Relaxed structures from a DFT study of BiMe3 adsorbed on bare Cu(111)

They can include metastable forms and reference structures, such as a clean host or a free molecule. Learned potentials proposed many of the starting structures, and made any amorphous part.

A slab (BiC3Cu64H9), relaxed in r2SCAN+rVV10 with the first 32 atoms held:
77
Lattice="10.07 0 0 -5.035 8.7209 0 0 0 27" pbc="T T F"
Cu 0 1.454 5
Cu 2.518 1.454 5
Cu 5.035 1.454 5
Cu 7.553 1.454 5
Cu -1.259 3.634 5
Cu 1.259 3.634 5
Cu 3.776 3.634 5
Cu 6.294 3.634 5
Cu -2.518 5.814 5
Cu 0 5.814 5
Cu 2.518 5.814 5
Cu 5.035 5.814 5
Cu -3.776 7.994 5
Cu -1.259 7.994 5
Cu 1.259 7.994 5
Cu 3.776 7.994 5
Cu 1.259 0.727 7.056
Cu 3.776 0.727 7.056
Cu 6.294 0.727 7.056
Cu 8.811 0.727 7.056
Cu 0 2.907 7.056
Cu 2.518 2.907 7.056
Cu 5.035 2.907 7.056
Cu 7.553 2.907 7.056
Cu -1.259 5.087 7.056
Cu 1.259 5.087 7.056
Cu 3.776 5.087 7.056
Cu 6.294 5.087 7.056
Cu -2.518 7.267 7.056
Cu 0 7.267 7.056
Cu 2.518 7.267 7.056
Cu 5.035 7.267 7.056
Cu 2.481 0.02 9.099
Cu 4.999 0.022 9.101
Cu 7.516 0.021 9.1
Cu 10.032 0.018 9.095
Cu 1.219 2.203 9.103
Cu 3.741 2.201 9.102
Cu 6.256 2.2 9.101
Cu 8.777 2.206 9.105
Cu -0.036 4.381 9.079
Cu 2.478 4.383 9.103
Cu 4.999 4.382 9.099
Cu 7.522 4.38 9.104
Cu -1.292 6.557 9.103
Cu 1.219 6.557 9.105
Cu 3.742 6.565 9.095
Cu 6.254 6.563 9.096
Cu -0.046 1.466 11.124
Cu 2.475 1.476 11.136
Cu 4.989 1.48 11.14
Cu 7.504 1.477 11.138
Cu -1.31 3.651 11.136
Cu 1.226 3.654 11.129
Cu 3.735 3.659 11.138
Cu 6.244 3.658 11.137
Cu -2.578 5.85 11.122
Cu -0.044 5.85 11.135
Cu 2.484 5.846 11.124
Cu 4.989 5.84 11.135
Cu -3.823 8.021 11.135
Cu -1.305 8.025 11.138
Cu 1.214 8.025 11.136
Cu 3.731 8.02 11.138
Bi -0.197 4.479 13.59
H -0.627 1.837 14.365
H 1.125 2.177 14.426
H 2.321 5.366 14.378
H -2.238 6.191 14.394
H 1.192 6.749 14.417
H 7.23 4.511 14.466
C 0.135 2.539 14.698
C -2.02 5.177 14.725
C 1.339 5.708 14.7
H 0.061 2.735 15.767
H -1.801 5.144 15.791
H 1.194 5.559 15.769

A slab (BiC3Cu64H9), relaxed in r2SCAN+rVV10 with the first 32 atoms held:
77
Lattice="10.07 0 0 -5.035 8.7209 0 0 0 27" pbc="T T F"
Cu 0 1.454 5
Cu 2.518 1.454 5
Cu 5.035 1.454 5
Cu 7.553 1.454 5
Cu -1.259 3.634 5
Cu 1.259 3.634 5
Cu 3.776 3.634 5
Cu 6.294 3.634 5
Cu -2.518 5.814 5
Cu 0 5.814 5
Cu 2.518 5.814 5
Cu 5.035 5.814 5
Cu -3.776 7.994 5
Cu -1.259 7.994 5
Cu 1.259 7.994 5
Cu 3.776 7.994 5
Cu 1.259 0.727 7.056
Cu 3.776 0.727 7.056
Cu 6.294 0.727 7.056
Cu 8.811 0.727 7.056
Cu 0 2.907 7.056
Cu 2.518 2.907 7.056
Cu 5.035 2.907 7.056
Cu 7.553 2.907 7.056
Cu -1.259 5.087 7.056
Cu 1.259 5.087 7.056
Cu 3.776 5.087 7.056
Cu 6.294 5.087 7.056
Cu -2.518 7.267 7.056
Cu 0 7.267 7.056
Cu 2.518 7.267 7.056
Cu 5.035 7.267 7.056
Cu 2.481 0.02 9.099
Cu 5 0.022 9.102
Cu 7.517 0.021 9.1
Cu 10.032 0.018 9.095
Cu 1.22 2.203 9.103
Cu 3.741 2.2 9.102
Cu 6.256 2.2 9.102
Cu 8.777 2.206 9.105
Cu -0.036 4.381 9.078
Cu 2.477 4.383 9.104
Cu 4.999 4.382 9.099
Cu 7.521 4.38 9.103
Cu -1.291 6.557 9.104
Cu 1.22 6.558 9.104
Cu 3.743 6.564 9.095
Cu 6.255 6.563 9.096
Cu -0.045 1.465 11.124
Cu 2.475 1.476 11.138
Cu 4.989 1.48 11.141
Cu 7.503 1.476 11.136
Cu -1.314 3.655 11.133
Cu 1.222 3.651 11.131
Cu 3.736 3.658 11.135
Cu 6.244 3.659 11.139
Cu -2.578 5.847 11.125
Cu 2.484 5.849 11.124
Cu 4.989 5.84 11.136
Cu -0.039 5.85 11.133
Cu -3.822 8.02 11.135
Cu -1.305 8.025 11.136
Cu 1.215 8.025 11.139
Cu 3.732 8.02 11.138
Bi -0.091 4.425 13.582
H -0.45 1.783 14.379
H 8.035 2.605 14.404
H 2.43 3.612 14.439
H 2.398 5.396 14.37
H -2.171 6.102 14.367
H -0.634 7.008 14.462
C -0.989 2.675 14.694
C 1.868 4.505 14.704
C -1.139 6.077 14.712
H -0.88 2.853 15.763
H 1.653 4.542 15.771
H -1.078 5.86 15.778

A slab (BiC3Cu64H9), relaxed in r2SCAN+rVV10 with the first 32 atoms held:
77
Lattice="10.07 0 0 -5.035 8.7209 0 0 0 27" pbc="T T F"
Cu 0 1.454 5
Cu 2.518 1.454 5
Cu 5.035 1.454 5
Cu 7.553 1.454 5
Cu -1.259 3.634 5
Cu 1.259 3.634 5
Cu 3.776 3.634 5
Cu 6.294 3.634 5
Cu -2.518 5.814 5
Cu 0 5.814 5
Cu 2.518 5.814 5
Cu 5.035 5.814 5
Cu -3.776 7.994 5
Cu -1.259 7.994 5
Cu 1.259 7.994 5
Cu 3.776 7.994 5
Cu 1.259 0.727 7.056
Cu 3.776 0.727 7.056
Cu 6.294 0.727 7.056
Cu 8.811 0.727 7.056
Cu 0 2.907 7.056
Cu 2.518 2.907 7.056
Cu 5.035 2.907 7.056
Cu 7.553 2.907 7.056
Cu -1.259 5.087 7.056
Cu 1.259 5.087 7.056
Cu 3.776 5.087 7.056
Cu 6.294 5.087 7.056
Cu -2.518 7.267 7.056
Cu 0 7.267 7.056
Cu 2.518 7.267 7.056
Cu 5.035 7.267 7.056
Cu 2.48 0.023 9.097
Cu 5.003 0.018 9.099
Cu 7.511 0.02 9.1
Cu 10.035 0.023 9.097
Cu 1.222 2.202 9.098
Cu 3.738 2.202 9.097
Cu 6.257 2.199 9.101
Cu 8.777 2.203 9.098
Cu -0.037 4.379 9.098
Cu 2.48 4.38 9.097
Cu 4.998 4.381 9.1
Cu 7.516 4.382 9.103
Cu -1.293 6.563 9.101
Cu 1.221 6.566 9.099
Cu 3.738 6.563 9.1
Cu 6.257 6.562 9.1
Cu -0.044 1.481 11.134
Cu 2.47 1.481 11.132
Cu 4.982 1.495 11.123
Cu 7.514 1.494 11.123
Cu -1.305 3.66 11.141
Cu 1.213 3.658 11.135
Cu 3.73 3.66 11.138
Cu 6.247 3.664 11.138
Cu -2.567 5.839 11.138
Cu -0.055 5.827 11.122
Cu 2.48 5.827 11.124
Cu 4.992 5.839 11.135
Cu -3.822 8.021 11.138
Cu -1.321 8.02 11.124
Cu 1.214 8.02 11.139
Cu 3.746 8.021 11.123
Bi 1.197 7.991 13.728
H 4.6 1.382 14.525
H 6.297 1.933 14.54
H 0.181 5.515 14.498
H 3.473 6.597 14.526
H -1.146 6.707 14.521
H 3.843 8.342 14.515
C 5.615 1.137 14.833
C -0.116 6.513 14.814
C 3.125 7.585 14.824
H 5.667 0.945 15.904
H 0.022 6.646 15.886
H 2.938 7.631 15.895

A slab (BiC3Cu64H9), relaxed in r2SCAN+rVV10 with the first 32 atoms held:
77
Lattice="10.07 0 0 -5.035 8.7209 0 0 0 27" pbc="T T F"
Cu 0 1.454 5
Cu 2.518 1.454 5
Cu 5.035 1.454 5
Cu 7.553 1.454 5
Cu -1.259 3.634 5
Cu 1.259 3.634 5
Cu 3.776 3.634 5
Cu 6.294 3.634 5
Cu -2.518 5.814 5
Cu 0 5.814 5
Cu 2.518 5.814 5
Cu 5.035 5.814 5
Cu -3.776 7.994 5
Cu -1.259 7.994 5
Cu 1.259 7.994 5
Cu 3.776 7.994 5
Cu 1.259 0.727 7.056
Cu 3.776 0.727 7.056
Cu 6.294 0.727 7.056
Cu 8.811 0.727 7.056
Cu 0 2.907 7.056
Cu 2.518 2.907 7.056
Cu 5.035 2.907 7.056
Cu 7.553 2.907 7.056
Cu -1.259 5.087 7.056
Cu 1.259 5.087 7.056
Cu 3.776 5.087 7.056
Cu 6.294 5.087 7.056
Cu -2.518 7.267 7.056
Cu 0 7.267 7.056
Cu 2.518 7.267 7.056
Cu 5.035 7.267 7.056
Cu 2.479 0.019 9.098
Cu 4.997 0.02 9.097
Cu 7.519 0.022 9.101
Cu 10.035 0.02 9.097
Cu 1.222 2.208 9.107
Cu 3.739 2.198 9.099
Cu 6.257 2.201 9.104
Cu 8.775 2.198 9.101
Cu -0.033 4.381 9.095
Cu 2.48 4.381 9.09
Cu 5.001 4.384 9.099
Cu 7.516 4.383 9.098
Cu -1.292 6.56 9.104
Cu 1.225 6.559 9.095
Cu 3.734 6.558 9.107
Cu 6.257 6.565 9.098
Cu -0.046 1.476 11.137
Cu 2.473 1.476 11.134
Cu 4.99 1.478 11.139
Cu 7.506 1.48 11.14
Cu 1.211 3.65 11.137
Cu -1.316 3.652 11.123
Cu 3.748 3.651 11.121
Cu 6.25 3.66 11.139
Cu -2.566 5.841 11.134
Cu -0.054 5.847 11.132
Cu 2.481 5.845 11.136
Cu 4.993 5.841 11.136
Cu -3.822 8.02 11.138
Cu -1.306 8.023 11.136
Cu 1.213 8.034 11.123
Cu 3.734 8.023 11.136
Bi 1.351 5.029 13.591
H 2.727 2.759 14.43
H -0.667 3.297 14.412
H 3.859 4.141 14.414
H -1.316 4.961 14.392
H 2.62 7.368 14.413
H 0.856 7.647 14.397
C 2.872 3.798 14.72
C -0.486 4.33 14.704
C 1.651 6.971 14.707
H 2.712 3.94 15.787
H -0.298 4.416 15.773
H 1.608 6.766 15.775

A slab (BiC3Cu64H9), relaxed in r2SCAN+rVV10 with the first 32 atoms held:
77
Lattice="10.07 0 0 -5.035 8.7209 0 0 0 27" pbc="T T F"
Cu 0 1.454 5
Cu 2.518 1.454 5
Cu 5.035 1.454 5
Cu 7.553 1.454 5
Cu -1.259 3.634 5
Cu 1.259 3.634 5
Cu 3.776 3.634 5
Cu 6.294 3.634 5
Cu -2.518 5.814 5
Cu 0 5.814 5
Cu 2.518 5.814 5
Cu 5.035 5.814 5
Cu -3.776 7.994 5
Cu -1.259 7.994 5
Cu 1.259 7.994 5
Cu 3.776 7.994 5
Cu 1.259 0.727 7.056
Cu 3.776 0.727 7.056
Cu 6.294 0.727 7.056
Cu 8.811 0.727 7.056
Cu 0 2.907 7.056
Cu 2.518 2.907 7.056
Cu 5.035 2.907 7.056
Cu 7.553 2.907 7.056
Cu -1.259 5.087 7.056
Cu 1.259 5.087 7.056
Cu 3.776 5.087 7.056
Cu 6.294 5.087 7.056
Cu -2.518 7.267 7.056
Cu 0 7.267 7.056
Cu 2.518 7.267 7.056
Cu 5.035 7.267 7.056
Cu 2.479 0.021 9.095
Cu 4.996 0.022 9.095
Cu 7.516 0.022 9.096
Cu 10.033 0.021 9.096
Cu 1.221 2.198 9.095
Cu 3.739 2.2 9.095
Cu 6.256 2.201 9.098
Cu 8.774 2.2 9.097
Cu -0.039 4.384 9.098
Cu 2.481 4.384 9.098
Cu 4.998 4.383 9.096
Cu 7.514 4.383 9.096
Cu -1.297 6.563 9.099
Cu 1.221 6.561 9.104
Cu 3.739 6.562 9.1
Cu 6.256 6.564 9.094
Cu -0.049 1.478 11.13
Cu 2.472 1.478 11.13
Cu 4.988 1.481 11.132
Cu 7.503 1.481 11.133
Cu -1.312 3.655 11.119
Cu 1.211 3.654 11.114
Cu 3.734 3.655 11.119
Cu 6.246 3.659 11.13
Cu -2.571 5.841 11.125
Cu -0.053 5.842 11.132
Cu 2.475 5.842 11.134
Cu 4.994 5.841 11.126
Cu -3.824 8.022 11.128
Cu -1.308 8.027 11.125
Cu 1.21 8.029 11.121
Cu 3.73 8.026 11.125
H 2.548 5.345 13.304
H -0.175 5.364 13.318
H 1.155 3.182 13.603
H -0.401 6.881 14.248
H 2.714 6.899 14.187
C -0.424 5.793 14.3
C 2.785 5.814 14.269
H -1.414 5.449 14.6
H 3.79 5.522 14.573
C 1.201 3.006 14.684
H 2.116 2.465 14.924
H 0.333 2.424 14.994
Bi 1.198 5.035 15.686

A slab (BiC3Cu64H9), relaxed in rev-vdW-DF2 with the first 32 atoms held:
77
Lattice="10.204 0 0 -5.102 8.8369 0 0 0 27.3591" pbc="T T F"
Cu 0 1.473 5.066
Cu 2.551 1.473 5.066
Cu 5.102 1.473 5.066
Cu 7.653 1.473 5.066
Cu -1.276 3.682 5.066
Cu 1.276 3.682 5.066
Cu 3.826 3.682 5.066
Cu 6.378 3.682 5.066
Cu -2.551 5.891 5.066
Cu 0 5.891 5.066
Cu 2.551 5.891 5.066
Cu 5.102 5.891 5.066
Cu -3.826 8.1 5.066
Cu -1.276 8.1 5.066
Cu 1.276 8.1 5.066
Cu 3.826 8.1 5.066
Cu 1.276 0.737 7.15
Cu 3.826 0.737 7.15
Cu 6.378 0.737 7.15
Cu 8.928 0.737 7.15
Cu 0 2.946 7.15
Cu 2.551 2.946 7.15
Cu 5.102 2.946 7.15
Cu 7.653 2.946 7.15
Cu -1.276 5.155 7.15
Cu 1.276 5.155 7.15
Cu 3.826 5.155 7.15
Cu 6.378 5.155 7.15
Cu -2.551 7.364 7.15
Cu 0 7.364 7.15
Cu 2.552 7.364 7.15
Cu 5.102 7.364 7.15
Cu 2.517 0.019 9.217
Cu 5.069 0.021 9.22
Cu 7.619 0.02 9.218
Cu 10.169 0.016 9.213
Cu 1.239 2.229 9.22
Cu 3.794 2.228 9.22
Cu 6.343 2.227 9.22
Cu 8.896 2.234 9.223
Cu -0.033 4.437 9.2
Cu 2.516 4.44 9.219
Cu 5.069 4.438 9.217
Cu 7.625 4.436 9.221
Cu -1.306 6.643 9.22
Cu 1.238 6.643 9.223
Cu 6.34 6.649 9.213
Cu 3.795 6.65 9.213
Cu -0.041 1.484 11.271
Cu 2.514 1.492 11.284
Cu 5.061 1.496 11.289
Cu 7.61 1.494 11.287
Cu -1.321 3.696 11.282
Cu 1.25 3.7 11.27
Cu 3.79 3.705 11.287
Cu 6.332 3.704 11.283
Cu -2.607 5.924 11.267
Cu -0.04 5.923 11.28
Cu 2.521 5.919 11.272
Cu 5.06 5.915 11.283
Cu -3.868 8.125 11.283
Cu -1.317 8.128 11.286
Cu 1.236 8.128 11.284
Cu 3.786 8.123 11.286
Bi -0.261 4.571 13.801
H -0.117 1.881 14.6
H -2.647 5.801 14.634
H 2.017 6 14.612
H 1.539 2.588 14.653
H 7.34 4.014 14.699
H 0.595 7.104 14.671
C 0.487 2.735 14.927
C 0.977 6.112 14.939
C -2.206 4.851 14.959
H 0.372 2.923 16.001
H -1.971 4.862 16.03
H 0.867 5.913 16.012

A slab (BiC3Cu64H9), relaxed in vdW-DF2 with the first 32 atoms held:
77
Lattice="10.6168 0 0 -5.3084 9.1944 0 0 0 28.4661" pbc="T T F"
Cu 0 1.533 5.271
Cu 2.655 1.533 5.271
Cu 5.308 1.533 5.271
Cu 7.963 1.533 5.271
Cu -1.327 3.831 5.271
Cu 1.327 3.831 5.271
Cu 3.981 3.831 5.271
Cu 6.636 3.831 5.271
Cu -2.655 6.13 5.271
Cu 0 6.13 5.271
Cu 2.655 6.13 5.271
Cu 5.308 6.13 5.271
Cu -3.981 8.428 5.271
Cu -1.327 8.428 5.271
Cu 1.327 8.428 5.271
Cu 3.981 8.428 5.271
Cu 1.327 0.766 7.439
Cu 3.981 0.766 7.439
Cu 6.636 0.766 7.439
Cu 9.289 0.766 7.439
Cu 0 3.065 7.439
Cu 2.655 3.065 7.439
Cu 5.308 3.065 7.439
Cu 7.963 3.065 7.439
Cu -1.327 5.363 7.439
Cu 1.327 5.363 7.439
Cu 3.981 5.363 7.439
Cu 6.636 5.363 7.439
Cu -2.655 7.662 7.439
Cu 0 7.662 7.439
Cu 2.655 7.662 7.439
Cu 5.308 7.662 7.439
Cu 2.624 0.016 9.581
Cu 5.284 0.015 9.583
Cu 7.941 0.016 9.583
Cu 10.59 0.015 9.588
Cu 1.3 2.31 9.582
Cu 3.955 2.313 9.589
Cu 6.609 2.313 9.59
Cu 9.264 2.308 9.582
Cu -0.027 4.621 9.599
Cu 2.629 4.611 9.584
Cu 5.282 4.612 9.589
Cu 7.937 4.611 9.583
Cu -1.345 6.905 9.596
Cu 1.292 6.907 9.601
Cu 3.958 6.913 9.583
Cu 6.606 6.913 9.581
Cu -0.026 1.545 11.747
Cu 2.625 1.548 11.75
Cu 5.281 1.552 11.749
Cu -1.367 3.826 11.719
Cu 1.312 3.828 11.726
Cu 3.958 3.844 11.748
Cu 6.604 3.844 11.749
Cu -2.706 6.14 11.719
Cu 2.649 6.143 11.724
Cu -4.011 8.444 11.743
Cu 3.957 8.444 11.748
Cu -1.362 8.467 11.715
Cu 1.309 8.462 11.725
Cu 7.936 1.546 11.751
Cu -0.026 6.144 11.782
Cu 5.281 6.146 11.75
Bi -0.18 6.176 14.633
H -2.583 7.521 15.418
H -0.216 3.46 15.548
H -1.903 4.052 15.479
H -1.244 8.705 15.458
H 2.477 5.809 15.641
H 2.13 7.564 15.606
C -1.56 7.703 15.742
C -0.888 4.278 15.8
C 1.752 6.582 15.887
H -1.45 7.543 16.812
H -0.853 4.503 16.864
H 1.484 6.55 16.942

The free adsorbate (BiC3H9), relaxed in rev-vdW-DF2:
13
BiC3H9
Bi -0.428 0.349 -1.175
C -1.757 -0.608 0.415
H -1.147 -0.801 1.305
H -2.165 -1.549 0.028
H -2.578 0.075 0.662
C 0.478 1.816 0.32
H -0.261 2.588 0.565
H 1.365 2.284 -0.123
H 0.758 1.263 1.224
C 1.238 -1.175 -0.845
H 1.399 -1.285 0.234
H 0.942 -2.137 -1.281
H 2.156 -0.82 -1.328

The free adsorbate (BiC3H9), relaxed in vdW-DF2:
13
BiC3H9
Bi -0.435 0.354 -1.192
C -1.799 -0.627 0.432
H -1.194 -0.823 1.315
H -2.206 -1.556 0.037
H -2.609 0.06 0.673
C 0.492 1.861 0.335
H -0.247 2.626 0.568
H 1.373 2.319 -0.112
H 0.766 1.312 1.235
C 1.273 -1.207 -0.86
H 1.436 -1.313 0.211
H 0.971 -2.158 -1.294
H 2.178 -0.848 -1.347
